Relaxed structures from a DFT study of a vacancy of S beside a vacancy of S across the layer in free-standing monolayer SnS (puckered)

They can include metastable forms and reference structures, such as a clean host or a free molecule. Learned potentials proposed many of the starting structures, and made any amorphous part.

A slab (S48Sn50, charge +2), relaxed in r2SCAN+rVV10:
98
Lattice="19.7938 0 0 0 21.7673 0 0 0 19" pbc="T T F"
Sn 4.091 4.37 7.797
Sn 19.488 4.581 7.779
Sn 7.932 4.321 7.942
Sn 11.749 4.348 8.013
Sn 15.588 4.464 7.99
Sn 0.077 8.68 8.037
Sn 3.984 8.733 8.013
Sn 7.912 8.786 8.005
Sn 3.972 21.521 7.999
Sn 15.91 0.133 8.12
Sn 11.756 8.8 8.099
Sn 15.672 8.873 8.144
Sn 3.93 13.052 8.118
Sn 7.878 13.108 8.134
Sn 7.926 21.712 8.077
Sn 11.899 21.711 8.085
Sn 0.014 13.054 8.155
Sn 11.885 13.092 8.194
Sn 15.907 13.069 8.179
Sn 3.951 17.334 8.202
Sn 7.989 17.326 8.192
Sn 19.791 17.403 8.204
Sn 11.968 17.477 8.196
Sn 15.914 17.461 8.207
S 5.954 2.596 8.315
S 17.638 2.78 8.342
S 2.024 6.94 8.344
S 5.989 7.029 8.388
S 9.857 2.553 8.454
S 13.742 2.659 8.495
S 18.082 6.667 8.472
S 9.853 7.039 8.504
S 13.772 7.075 8.525
S 14.049 11.116 8.582
S 1.974 11.292 8.551
S 17.821 11.314 8.576
S 5.926 11.358 8.56
S 9.925 11.407 8.573
S 5.961 15.635 8.601
S 10.053 15.581 8.609
S 1.944 15.652 8.645
S 13.935 15.753 8.623
S 5.923 19.931 8.61
S 9.89 19.982 8.566
S 13.945 20.068 8.594
S 18.051 20.381 8.582
Sn 2.044 2.299 8.733
S 17.83 15.649 8.655
S 1.947 19.989 8.676
Sn 0.267 21.765 9.593
S 0.637 3.976 10.127
S 3.547 0.877 10.32
S 4.096 4.785 10.356
S 7.882 4.756 10.486
S 11.813 0.425 10.612
S 7.8 0.452 10.574
S 11.773 4.835 10.55
S 15.756 4.87 10.577
S 0.033 9.082 10.59
S 3.96 9.062 10.574
S 7.895 9.183 10.564
S 15.817 0.705 10.651
S 16.081 8.816 10.687
S 11.826 9.209 10.667
S 12.07 13.35 10.745
S -0.002 13.42 10.711
S 3.945 13.464 10.669
S 7.948 13.499 10.687
S 15.854 13.479 10.721
S 4.005 17.717 10.749
S 7.973 17.77 10.734
S 11.922 17.923 10.731
S 15.943 17.964 10.725
Sn 1.964 6.174 10.812
S 19.785 17.863 10.761
Sn 5.747 2.3 10.881
Sn 17.507 2.705 10.892
Sn 5.956 6.559 10.925
Sn 9.766 2.152 11.01
Sn 9.772 6.516 11.027
Sn 13.641 6.622 11.047
Sn 17.692 6.726 11.001
Sn 13.676 2.247 11.051
Sn 2.013 10.793 11.081
Sn 5.879 10.83 11.087
Sn 17.906 10.806 11.096
Sn 9.793 10.916 11.115
Sn 13.728 10.981 11.115
Sn 9.938 15.172 11.135
Sn 5.991 19.478 11.141
Sn 9.93 19.637 11.116
Sn 13.898 19.674 11.128
Sn 17.89 19.714 11.109
Sn 1.969 15.149 11.179
Sn 5.91 15.198 11.152
Sn 17.854 15.189 11.185
Sn 13.958 15.255 11.151
Sn 2.035 19.449 11.221

A slab (S48Sn50, charge +2), relaxed in r2SCAN+rVV10:
98
Lattice="19.7938 0 0 0 21.7673 0 0 0 19" pbc="T T F"
Sn 3.906 21.712 7.776
Sn 7.899 0.047 7.953
Sn 11.871 0.034 8.005
Sn 7.978 4.403 8.03
Sn 3.971 17.287 7.991
Sn 19.78 17.274 7.985
Sn 7.913 17.402 8.004
Sn 15.858 17.387 8.049
Sn 11.887 17.471 8.031
Sn 15.815 0.22 8.082
Sn 11.876 4.362 8.082
Sn 7.95 8.681 8.113
Sn 3.921 8.782 8.139
Sn 3.971 13.012 8.075
Sn 7.959 13.001 8.073
Sn 11.883 12.958 8.082
Sn 15.821 13.012 8.096
Sn 19.773 12.998 8.09
Sn 15.886 4.409 8.184
Sn 4.07 4.693 8.164
Sn 11.948 8.636 8.15
Sn 15.887 8.639 8.163
Sn 19.782 8.754 8.181
S 5.892 2.786 8.347
S 1.963 19.902 8.291
Sn 0.156 21.735 8.313
Sn 0.179 4.436 8.355
S 5.839 20.09 8.355
S 9.861 20.074 8.406
S 17.965 20.254 8.411
S 9.895 2.618 8.486
S 13.879 2.659 8.547
S 5.808 6.845 8.521
S 9.921 11.166 8.509
S 5.98 11.303 8.539
S 1.972 15.584 8.462
S 5.965 15.599 8.465
S 17.783 15.584 8.498
S 9.913 15.74 8.475
S 13.875 15.725 8.494
S 13.94 20.146 8.456
S 18.02 2.651 8.574
S 13.964 6.829 8.611
S 17.88 6.888 8.626
S 9.91 6.96 8.561
S 13.844 11.248 8.556
S 1.978 11.271 8.569
S 17.785 11.286 8.589
S 1.971 7.065 8.671
Sn 1.427 1.988 9.893
S 3.623 0.706 10.237
S 7.787 0.477 10.476
S 0.007 17.81 10.512
S 3.944 17.803 10.522
S 7.837 17.942 10.528
S 11.833 0.42 10.552
S 15.86 0.576 10.634
S 7.882 4.751 10.597
S 11.854 4.767 10.637
S 7.884 9.051 10.64
S 3.98 13.47 10.608
S 7.986 13.483 10.596
S 11.863 13.5 10.601
S 15.79 13.485 10.63
S 19.789 13.465 10.623
S 11.888 17.972 10.554
S 15.937 17.976 10.567
S 3.876 4.749 10.707
S 11.923 9.025 10.691
S 15.837 9.117 10.69
S 4.001 9.181 10.674
S 19.773 9.161 10.724
S 15.96 4.646 10.765
Sn 5.764 2.275 10.86
S 0.051 4.891 10.885
Sn 1.998 19.533 10.857
Sn 5.88 19.64 10.904
Sn 9.797 2.133 11.014
Sn 1.986 15.202 11.023
Sn 5.978 15.207 11.011
Sn 13.835 15.235 11.028
Sn 17.801 15.201 11.044
Sn 9.915 15.262 11.011
Sn 17.911 19.619 10.957
Sn 9.864 19.673 10.957
Sn 13.866 19.691 10.992
Sn 13.753 2.182 11.082
Sn 17.685 2.423 11.078
Sn 5.913 6.476 11.097
Sn 9.857 6.486 11.104
Sn 13.826 6.46 11.14
Sn 9.908 10.769 11.056
Sn 13.863 10.845 11.102
Sn 1.99 10.911 11.12
Sn 5.969 10.897 11.088
Sn 17.791 10.897 11.139
Sn 2.02 6.626 11.224
Sn 17.845 6.6 11.184

A slab (S48Sn50, charge +2, net moment 2 μB), relaxed in r2SCAN+rVV10:
98
Lattice="19.7938 0 0 0 21.7673 0 0 0 19" pbc="T T F"
Sn 3.934 21.704 7.793
Sn 7.933 0.058 7.963
Sn 8.013 4.39 8.018
Sn 3.957 13.007 8.035
Sn 3.966 17.301 7.961
Sn 19.753 17.284 7.998
Sn 7.923 17.406 7.998
Sn 0.166 21.76 7.956
Sn 11.91 0.039 8.054
Sn 11.905 4.371 8.105
Sn 4.131 4.718 8.079
Sn 3.869 8.749 8.094
Sn 7.96 8.707 8.08
Sn 7.951 13.007 8.058
Sn 11.883 12.971 8.089
Sn 15.817 13.017 8.106
Sn 19.764 12.993 8.073
Sn 15.86 17.411 8.102
Sn 11.895 17.477 8.064
Sn 15.875 0.191 8.189
Sn 15.93 4.428 8.243
Sn 11.96 8.636 8.153
Sn 15.905 8.632 8.17
Sn 19.763 8.694 8.162
S 1.976 19.897 8.216
S 5.923 2.779 8.343
S 5.873 20.093 8.339
S 1.962 15.607 8.442
S 5.967 15.608 8.447
S 9.886 20.082 8.431
S 9.919 2.619 8.511
S 5.811 6.856 8.473
S 9.92 11.165 8.498
S 1.969 11.27 8.534
S 5.971 11.306 8.492
S 17.772 15.583 8.517
S 9.92 15.741 8.484
S 13.88 15.732 8.526
S 13.964 20.141 8.531
S 13.883 2.688 8.608
S 13.97 6.822 8.628
S 17.849 6.881 8.65
S 1.941 7.005 8.636
S 9.906 6.98 8.553
S 13.833 11.26 8.568
S 17.781 11.288 8.583
S 17.987 20.291 8.599
S 18.036 2.645 8.696
Sn 0.481 3.957 8.727
S 3.716 0.643 10.265
Sn 1.336 1.478 10.428
S 7.791 0.487 10.489
S 0.007 17.779 10.535
S 3.93 17.841 10.496
S 7.838 17.941 10.52
S 11.827 0.419 10.602
S 3.857 4.734 10.618
S 7.871 4.769 10.58
S 7.861 9.06 10.609
S 3.987 9.175 10.621
S 0.005 13.46 10.608
S 3.977 13.467 10.567
S 7.975 13.473 10.587
S 11.851 13.495 10.612
S 15.789 13.475 10.646
S 15.932 17.946 10.635
S 11.882 17.958 10.593
S 15.81 0.607 10.739
S 11.827 4.815 10.66
S 11.926 9.022 10.698
S 15.835 9.135 10.697
S 19.781 9.151 10.703
S 15.963 4.661 10.833
Sn 1.965 19.527 10.777
Sn 5.799 2.317 10.865
Sn 5.888 19.654 10.896
Sn 9.798 2.137 11.037
S 0.052 4.889 11.032
Sn 5.882 6.474 11.048
Sn 9.888 10.773 11.041
Sn 5.942 10.901 11.042
Sn 1.989 15.198 11.002
Sn 5.97 15.199 10.987
Sn 9.904 15.258 11.016
Sn 9.859 19.664 10.978
Sn 13.711 2.206 11.136
Sn 9.827 6.521 11.098
Sn 1.986 10.906 11.085
Sn 13.866 10.863 11.111
Sn 17.803 10.895 11.132
Sn 13.831 15.225 11.055
Sn 17.805 15.183 11.058
Sn 17.914 19.562 11.085
Sn 13.864 19.668 11.059
Sn 17.573 2.494 11.207
Sn 13.767 6.528 11.155
Sn 2.038 6.631 11.202
Sn 17.851 6.627 11.204

A slab (S48Sn50), relaxed in r2SCAN+rVV10:
98
Lattice="19.7938 0 0 0 21.7673 0 0 0 19" pbc="T T F"
Sn 3.978 4.168 7.851
Sn 7.918 4.33 7.916
Sn 19.518 4.435 7.899
Sn 7.866 8.801 7.916
Sn 4.045 21.433 7.942
Sn 11.792 4.365 7.981
Sn 15.634 4.484 8.022
Sn 0.073 8.585 8.029
Sn 3.953 8.699 7.956
Sn 11.739 8.845 7.955
Sn 11.886 13.018 8.04
Sn 3.884 13.133 7.995
Sn 7.829 13.176 7.975
Sn 3.857 17.485 8.046
Sn 7.979 21.696 8.01
Sn 11.94 21.747 8.047
Sn 15.955 0.14 8.132
Sn 15.681 8.821 8.055
Sn 15.933 13.026 8.075
Sn 0.009 13.079 8.055
Sn 8.034 17.196 8.053
Sn 11.982 17.449 8.082
Sn 15.907 17.452 8.122
Sn 19.721 17.545 8.128
S 5.975 2.562 8.307
S 2.039 6.886 8.336
S 5.958 7.005 8.304
S 9.874 2.585 8.396
S 9.815 7.076 8.388
S 13.752 7.115 8.427
S 14.107 11.059 8.442
S 1.963 11.328 8.429
S 9.996 11.324 8.409
S 5.856 11.427 8.404
S 6.178 15.425 8.432
S 2.253 19.639 8.443
S 13.757 2.675 8.486
S 17.593 2.78 8.473
S 18.146 6.569 8.492
S 17.859 11.304 8.476
S 10.137 15.493 8.451
S 13.955 15.734 8.481
S 17.812 15.671 8.544
S 1.855 15.781 8.488
S 6.045 19.88 8.488
S 9.95 20 8.47
S 13.938 20.062 8.518
S 18.117 20.485 8.713
Sn 1.988 2.077 8.959
Sn 19.697 0.236 10.113
S 3.697 0.679 10.345
S 0.679 3.946 10.27
S 4.107 4.731 10.37
S 7.897 4.786 10.441
S 7.846 9.255 10.449
S 7.877 0.431 10.51
S 11.76 4.891 10.492
S 15.629 4.969 10.547
S 3.959 9.114 10.49
S 11.834 9.203 10.506
S 8.08 13.348 10.523
S 3.884 13.577 10.523
S 11.851 0.446 10.572
S 15.773 0.589 10.65
S 16.115 8.815 10.592
S 0.072 9.088 10.55
S 12.12 13.278 10.583
S 0.008 13.478 10.593
S 15.87 13.459 10.606
S 4.231 17.478 10.573
S 8.076 17.675 10.588
S 11.93 17.873 10.609
S 15.875 17.919 10.642
S 19.743 17.93 10.674
Sn 2.005 6.164 10.816
Sn 5.953 6.551 10.833
Sn 5.843 2.188 10.856
Sn 9.828 2.163 10.939
Sn 9.79 6.585 10.911
Sn 5.86 10.93 10.927
Sn 13.773 2.252 11.029
Sn 17.778 2.302 11.027
Sn 17.601 6.613 10.995
Sn 13.652 6.685 10.969
Sn 2.012 10.849 10.955
Sn 17.92 10.78 10.992
Sn 13.738 10.903 10.97
Sn 9.774 10.999 10.952
Sn 9.955 15.07 10.973
Sn 13.953 15.205 11.003
Sn 1.942 15.3 11.016
Sn 5.872 15.298 10.977
Sn 6.008 19.313 11
Sn 9.944 19.571 10.997
Sn 13.869 19.659 11.037
Sn 1.822 19.833 10.974
Sn 17.845 15.19 11.055
Sn 17.813 19.61 11.149

A slab (S48Sn50), relaxed in r2SCAN+rVV10:
98
Lattice="19.7938 0 0 0 21.7673 0 0 0 19" pbc="T T F"
Sn 15.885 0.052 7.941
Sn 0.004 17.387 7.944
Sn 7.905 0.024 7.967
Sn 11.899 0.022 7.971
Sn 7.834 4.342 8.022
Sn 11.861 4.33 7.985
Sn 15.876 4.355 7.994
Sn 7.88 8.636 8.009
Sn 0.017 8.664 8.012
Sn 3.94 8.653 8.026
Sn 11.861 8.652 7.994
Sn 15.846 8.666 7.977
Sn -0.001 13.036 7.98
Sn 3.968 13.042 7.99
Sn 15.828 13.036 7.976
Sn 7.919 13.053 7.998
Sn 11.875 13.05 7.989
Sn 3.94 17.423 7.994
Sn 7.913 17.434 7.977
Sn 11.891 17.467 7.978
Sn 15.879 17.453 8.002
Sn 3.921 21.742 7.951
Sn 0.116 0.283 8.138
Sn 0.281 4.139 8.152
Sn 3.66 4.092 8.226
S 17.889 2.58 8.339
S 9.863 2.607 8.414
S 13.884 2.616 8.396
S 5.9 6.895 8.434
S 9.874 6.908 8.429
S 13.86 6.922 8.411
S 17.826 6.933 8.397
S 1.986 11.314 8.422
S 5.953 11.31 8.429
S 9.904 11.316 8.407
S 13.833 11.3 8.404
S 17.806 11.303 8.407
S 17.802 15.65 8.392
S 1.98 15.655 8.392
S 5.932 15.698 8.414
S 9.908 15.723 8.404
S 13.901 15.748 8.398
S 1.942 20.028 8.353
S 5.895 20.041 8.352
S 9.896 20.063 8.389
S 13.903 20.064 8.389
S 17.995 20.231 8.366
S 5.847 2.598 8.456
S 1.981 6.937 8.517
S 3.819 0.473 10.444
S 7.884 0.423 10.497
S 11.903 0.451 10.499
S 15.913 0.451 10.474
Sn 1.732 2.169 10.493
S 11.877 4.747 10.52
S 15.865 4.738 10.528
S 3.963 9.141 10.548
S 7.916 9.113 10.533
S 11.865 9.099 10.518
S 15.825 9.123 10.506
S 19.787 9.144 10.535
S 3.967 13.501 10.517
S 7.936 13.522 10.521
S 11.892 13.541 10.513
S 15.819 13.491 10.502
S 19.787 13.485 10.508
S 19.791 17.821 10.466
S 3.927 17.865 10.534
S 7.893 17.913 10.503
S 11.903 17.912 10.503
S 15.93 17.95 10.528
S 7.881 4.744 10.558
S 19.781 4.782 10.603
S 3.9 4.725 10.678
Sn 18.136 1.892 10.772
Sn 9.889 2.155 10.936
Sn 13.924 2.19 10.924
Sn 13.874 6.472 10.942
Sn 17.792 6.524 10.932
Sn 9.898 10.848 10.933
Sn 13.841 10.853 10.93
Sn 17.801 10.872 10.939
Sn 1.972 15.229 10.926
Sn 5.942 15.244 10.941
Sn 17.813 15.228 10.922
Sn 9.906 15.271 10.929
Sn 13.875 15.259 10.923
Sn 1.952 19.609 10.857
Sn 5.907 19.631 10.898
Sn 9.903 19.638 10.923
Sn 13.894 19.654 10.922
Sn 17.913 19.67 10.854
Sn 5.853 2.12 10.972
Sn 5.91 6.487 10.966
Sn 9.886 6.476 10.96
Sn 1.976 10.882 10.953
Sn 5.942 10.869 10.957
Sn 1.952 6.509 11.059

A slab (S48Sn50, charge +1, net moment 1 μB), relaxed in r2SCAN+rVV10:
98
Lattice="19.7938 0 0 0 21.7673 0 0 0 19" pbc="T T F"
Sn 4.056 4.244 7.85
Sn 19.527 4.456 7.913
Sn 4.052 21.428 7.907
Sn 7.953 4.333 7.962
Sn 3.969 8.69 8.026
Sn 7.893 8.781 8.012
Sn 7.985 21.694 8.038
Sn 11.794 4.355 8.05
Sn 15.62 4.501 8.116
Sn 0.066 8.587 8.093
Sn 11.736 8.852 8.092
Sn 0.012 13.044 8.131
Sn 3.902 13.087 8.079
Sn 7.813 13.174 8.119
Sn 7.971 17.271 8.146
Sn 3.872 17.474 8.095
Sn 19.746 17.456 8.137
Sn 11.934 21.733 8.103
Sn 15.923 0.137 8.169
Sn 15.668 8.87 8.167
Sn 15.916 13.019 8.172
Sn 11.8 13.155 8.175
Sn 15.921 17.434 8.185
Sn 11.984 17.464 8.176
S 6.003 2.58 8.321
S 2.039 6.881 8.382
S 5.983 6.995 8.382
S 2.15 19.75 8.375
S 9.89 2.565 8.454
S 13.774 2.66 8.547
S 17.595 2.772 8.496
S 9.844 7.057 8.502
S 13.723 7.14 8.54
S 1.976 11.296 8.519
S 5.886 11.394 8.527
S 1.902 15.736 8.548
S 6.045 19.861 8.525
S 9.945 19.987 8.537
S 18.149 6.555 8.567
S 14.093 11.063 8.571
S 17.85 11.296 8.575
S 9.881 11.449 8.552
S 10.109 15.514 8.575
S 6.012 15.607 8.556
S 17.817 15.633 8.611
S 13.954 15.742 8.593
S 13.943 20.05 8.583
S 18.126 20.489 8.678
Sn 2.055 2.13 8.872
Sn 19.735 0.285 9.952
S 3.689 0.69 10.302
S 0.706 3.894 10.262
S 4.118 4.723 10.391
S 7.862 0.424 10.537
S 7.908 4.754 10.502
S 11.85 0.428 10.631
S 11.778 4.845 10.576
S 0.072 9.067 10.625
S 3.961 9.065 10.572
S 7.861 9.212 10.558
S 11.772 9.273 10.646
S 3.91 13.54 10.613
S 15.787 0.595 10.701
S 15.65 4.946 10.659
S 16.127 8.789 10.703
S 12.096 13.322 10.722
S 0.023 13.456 10.673
S 7.938 13.509 10.678
S 15.87 13.464 10.709
S 4.039 17.726 10.663
S 8.042 17.71 10.687
S 11.93 17.895 10.705
S 15.934 17.948 10.702
S 19.785 17.906 10.677
Sn 5.821 2.198 10.871
Sn 2 6.129 10.855
Sn 5.964 6.526 10.914
Sn 1.975 19.657 10.903
Sn 9.813 2.15 11
Sn 17.734 2.335 11.03
Sn 9.795 6.533 11.02
Sn 2.018 10.811 11.048
Sn 5.856 10.863 11.049
Sn 13.744 2.245 11.093
Sn 17.638 6.632 11.081
Sn 13.655 6.651 11.073
Sn 17.923 10.763 11.095
Sn 9.753 10.974 11.088
Sn 13.698 10.993 11.094
Sn 9.899 15.181 11.107
Sn 13.966 15.223 11.121
Sn 17.864 15.182 11.133
Sn 1.956 15.252 11.089
Sn 5.871 15.273 11.087
Sn 6.007 19.414 11.06
Sn 9.947 19.611 11.077
Sn 13.894 19.664 11.112
Sn 17.871 19.646 11.15

A slab (S48Sn50, charge +1, net moment 1 μB), relaxed in r2SCAN+rVV10:
98
Lattice="19.7938 0 0 0 21.7673 0 0 0 19" pbc="T T F"
Sn 0.149 21.572 7.774
Sn 3.885 21.686 7.783
Sn 7.895 0.075 7.944
Sn 3.993 17.279 7.913
Sn 19.753 17.275 7.929
Sn 11.896 0.066 8.019
Sn 7.953 4.386 8.041
Sn 3.969 13.029 8.043
Sn 7.925 17.392 7.969
Sn 11.888 17.477 8.032
Sn 15.894 0.153 8.107
Sn 11.918 4.37 8.11
Sn 4.054 4.767 8.068
Sn 7.955 8.71 8.11
Sn 3.875 8.797 8.128
Sn 7.966 13.024 8.068
Sn 11.872 12.971 8.096
Sn 15.805 13.028 8.105
Sn 19.757 13.012 8.066
Sn 15.834 17.413 8.062
S 2.021 19.759 8.102
Sn 16.024 4.401 8.237
Sn 11.962 8.626 8.177
Sn 15.903 8.638 8.182
Sn 19.765 8.709 8.176
S 5.845 2.787 8.33
S 5.86 20.092 8.3
S 1.971 15.596 8.39
S 6.016 15.559 8.413
S 9.87 20.109 8.381
S 17.903 20.132 8.427
S 9.896 2.634 8.49
S 5.807 6.89 8.491
S 9.927 11.156 8.513
S 1.969 11.299 8.538
S 5.987 11.328 8.507
S 17.749 15.589 8.47
S 9.923 15.742 8.462
S 13.847 15.72 8.498
S 13.944 20.153 8.466
S 13.911 2.685 8.559
S 13.975 6.817 8.623
S 9.903 6.964 8.555
S 13.822 11.27 8.569
S 17.773 11.305 8.579
S 18.111 2.633 8.651
S 17.846 6.91 8.661
S 1.963 7.065 8.664
Sn 0.665 3.787 8.901
S 3.582 0.565 10.243
Sn 1.044 1.187 10.244
S 3.965 17.78 10.433
S 19.792 17.784 10.448
S 7.75 0.491 10.463
S 7.844 17.947 10.48
S 11.871 17.984 10.548
S 11.824 0.434 10.561
S 3.83 4.755 10.606
S 7.851 4.756 10.597
S 7.866 9.065 10.636
S 3.98 13.501 10.567
S 7.997 13.488 10.589
S 11.844 13.51 10.612
S 15.781 13.503 10.636
S 19.79 13.502 10.587
S 15.904 17.947 10.589
S 15.856 0.56 10.658
S 11.844 4.782 10.663
S 11.928 9.014 10.716
S 3.999 9.236 10.651
S 15.823 9.164 10.703
S 19.779 9.183 10.714
Sn 1.959 19.571 10.661
Sn 5.646 2.252 10.827
S 16.001 4.627 10.818
Sn 5.856 19.627 10.847
Sn 17.919 19.607 10.93
Sn 9.846 19.692 10.921
Sn 9.763 2.134 11.005
Sn 5.863 6.468 11.05
Sn 5.977 15.238 10.958
Sn 17.798 15.232 11.013
Sn 1.989 15.254 10.953
Sn 9.907 15.278 10.998
Sn 13.821 15.251 11.026
Sn 13.867 19.684 10.996
Sn 13.763 2.181 11.072
Sn 17.681 2.408 11.143
S 0.057 4.936 11.099
Sn 9.83 6.494 11.089
Sn 13.826 6.462 11.139
Sn 9.901 10.769 11.05
Sn 1.982 10.949 11.086
Sn 5.965 10.938 11.053
Sn 13.853 10.869 11.109
Sn 17.792 10.918 11.124
Sn 17.857 6.618 11.212
Sn 2.02 6.664 11.226

A slab (S48Sn50, charge +1, net moment 1 μB), relaxed in HSE06:
98
Lattice="19.8228 0 0 0 22.1929 0 0 0 19" pbc="T T F"
Sn 4.069 4.284 7.864
Sn 19.542 4.516 7.947
Sn 4.071 21.812 7.928
Sn 7.971 4.399 7.997
Sn 7.895 8.941 8.045
Sn 11.802 4.428 8.093
Sn 0.069 8.671 8.13
Sn 3.967 8.821 8.061
Sn 11.735 9.038 8.137
Sn 3.893 13.331 8.107
Sn 3.87 17.834 8.128
Sn 8.003 22.083 8.083
Sn 11.955 22.147 8.144
Sn 15.944 0.152 8.211
Sn 15.62 4.598 8.175
Sn 15.675 9.049 8.206
Sn 15.949 13.212 8.201
Sn 0.015 13.267 8.161
Sn 7.802 13.44 8.152
Sn 11.782 13.434 8.206
Sn 7.974 17.592 8.173
Sn 15.947 17.739 8.196
Sn 12.013 17.762 8.21
Sn 19.767 17.794 8.158
S 6.025 2.637 8.307
S 2.058 6.992 8.393
S 5.991 7.145 8.37
S 2.169 20.145 8.368
S 9.903 2.632 8.454
S 17.586 2.871 8.523
S 9.849 7.225 8.499
S 13.716 7.335 8.539
S 1.979 11.529 8.508
S 5.883 11.647 8.516
S 9.865 11.726 8.536
S 6.013 15.947 8.536
S 1.897 16.089 8.526
S 6.074 20.24 8.537
S 9.975 20.383 8.53
S 13.782 2.739 8.557
S 18.206 6.643 8.6
S 14.138 11.257 8.564
S 17.895 11.504 8.572
S 10.14 15.801 8.557
S 13.982 16.043 8.592
S 17.847 15.96 8.592
S 13.974 20.475 8.567
S 18.155 20.943 8.687
Sn 2.076 2.155 8.89
Sn 19.757 0.311 9.956
S 3.703 0.699 10.303
S 0.733 3.927 10.271
S 4.145 4.806 10.396
S 7.919 4.865 10.528
S 7.877 0.439 10.57
S 11.784 4.97 10.607
S 0.092 9.226 10.648
S 3.971 9.261 10.594
S 7.858 9.42 10.58
S 3.901 13.84 10.629
S 11.862 0.449 10.667
S 15.801 0.638 10.738
S 15.641 5.095 10.708
S 16.17 8.953 10.733
S 11.76 9.516 10.681
S 12.125 13.567 10.746
S 0.023 13.743 10.689
S 15.91 13.724 10.726
S 7.927 13.823 10.706
S 8.083 18.029 10.709
S 4.037 18.106 10.695
S 11.969 18.251 10.725
S 15.97 18.327 10.699
S 19.815 18.294 10.689
Sn 5.831 2.211 10.846
Sn 2.008 6.171 10.847
Sn 5.975 6.63 10.891
Sn 1.985 20.03 10.889
Sn 9.827 2.168 10.991
Sn 17.751 2.369 11.043
Sn 9.799 6.653 11.006
Sn 2.021 10.995 11.025
Sn 5.854 11.07 11.027
Sn 13.749 2.278 11.092
Sn 13.65 6.793 11.063
Sn 17.634 6.773 11.105
Sn 17.965 10.917 11.082
Sn 9.742 11.204 11.064
Sn 13.691 11.234 11.08
Sn 9.886 15.486 11.085
Sn 13.996 15.467 11.108
Sn 17.893 15.462 11.104
Sn 1.947 15.551 11.058
Sn 5.861 15.578 11.06
Sn 6.039 19.745 11.065
Sn 9.981 19.955 11.057
Sn 13.936 20.032 11.083
Sn 17.905 20.027 11.136

A slab (S48Sn50, charge -1, net moment 1 μB), relaxed in r2SCAN+rVV10:
98
Lattice="19.7938 0 0 0 21.7673 0 0 0 19" pbc="T T F"
Sn 3.95 21.45 7.795
Sn 3.81 4.195 7.997
Sn 7.875 4.359 7.97
Sn 3.935 8.722 8.014
Sn 7.861 8.748 7.993
Sn 11.825 8.749 8.011
Sn 11.955 12.88 7.981
Sn 3.908 13.134 7.985
Sn 19.772 13.086 8.041
Sn 7.895 13.155 7.952
Sn 8.011 17.266 8.003
Sn 3.871 17.459 7.972
Sn 11.946 17.461 8.046
Sn 7.936 21.7 7.991
Sn 11.945 0.041 8.075
Sn 11.836 4.381 8.065
Sn 15.848 8.592 8.081
Sn 0.026 8.68 8.1
Sn 15.874 13.008 8.052
Sn 15.883 17.462 8.103
Sn 19.701 17.537 8.092
Sn 15.986 0.174 8.214
Sn 15.779 4.422 8.159
S 5.888 2.622 8.314
S 9.862 2.625 8.433
Sn 19.675 4.485 8.367
S 5.889 6.965 8.385
S 9.822 7.021 8.427
S 10.079 11.124 8.378
S 13.974 11.167 8.436
S 1.951 11.351 8.442
S 5.89 11.432 8.379
S 6.249 15.348 8.374
S 10.062 15.63 8.427
S 13.938 15.741 8.433
S 1.846 15.768 8.424
S 2.266 19.555 8.372
S 6.03 19.877 8.391
S 9.949 20.043 8.443
S 13.896 6.923 8.495
S 1.987 6.989 8.526
S 17.836 11.307 8.487
S 17.784 15.673 8.515
S 13.958 20.132 8.53
S 13.805 2.673 8.567
S 17.951 6.791 8.559
S 17.783 2.73 8.665
Sn 1.949 1.847 8.815
S 18.133 20.485 8.764
Sn 19.754 0.193 10.192
S 3.719 0.559 10.242
S 7.836 0.431 10.492
S 3.912 4.714 10.505
S 7.855 4.776 10.499
S 11.938 9.026 10.544
S 3.981 9.223 10.522
S 7.853 9.23 10.509
S 8.174 13.254 10.481
S 12.018 13.398 10.499
S 3.9 13.588 10.502
S 4.272 17.417 10.49
S 8.014 17.769 10.541
S 11.84 0.467 10.601
S 11.788 4.87 10.58
S 15.926 9.041 10.59
S 0.028 9.153 10.615
S 15.838 13.461 10.577
S 19.788 13.512 10.568
S 11.923 17.9 10.573
S 15.856 17.918 10.622
S 19.751 17.89 10.638
S 15.791 0.565 10.741
S 15.794 4.839 10.684
Sn 5.771 2.145 10.832
S 0.066 4.79 10.862
Sn 5.866 6.476 10.9
Sn 9.862 10.945 10.916
Sn 5.925 10.999 10.916
Sn 9.987 15.076 10.933
Sn 5.923 15.299 10.907
Sn 5.959 19.383 10.901
Sn 1.875 19.765 10.914
Sn 9.795 2.165 10.954
Sn 9.804 6.575 10.953
Sn 13.78 6.604 11.039
Sn 13.866 10.75 10.973
Sn 2.002 10.931 10.972
Sn 17.841 10.86 11.013
Sn 13.894 15.207 10.952
Sn 17.806 15.2 11.022
Sn 1.95 15.333 10.957
Sn 9.919 19.59 10.965
Sn 13.86 19.662 11.035
Sn 13.789 2.252 11.097
Sn 2.05 6.515 11.063
Sn 17.797 6.504 11.137
Sn 17.818 2.201 11.205
Sn 17.823 19.567 11.164
